Relaxed crystal structures

Tb2PtAl6Si4 (R-3m), relaxed in r2SCAN:
{"group": "R-3m", "cell": {"a": 4.15, "c": 50.931}, "sites": [["Tb", "6c", 0, 0, 0.4336], ["Pt", "3a", 0, 0, 0], ["Al", "6c", 0, 0, 0.0496], ["Al", "6c", 0, 0, 0.1848], ["Al", "6c", 0, 0, 0.3183], ["Si", "6c", 0, 0, 0.1352], ["Si", "6c", 0, 0, 0.2665]]}

SrAlSi (P-6m2), relaxed in PBEsol:
{"group": "P-6m2", "cell": {"a": 4.243, "c": 4.636}, "sites": [["Sr", "1a", 0, 0, 0], ["Al", "1d", "1/3", "2/3", 0.5], ["Si", "1f", "2/3", "1/3", 0.5]]}

Ni3Si (Pm-3n), relaxed in r2SCAN:
{"group": "Pm-3n", "cell": {"a": 4.402}, "sites": [["Ni", "6c", 0.25, 0, 0.5], ["Si", "2a", 0, 0, 0]]}
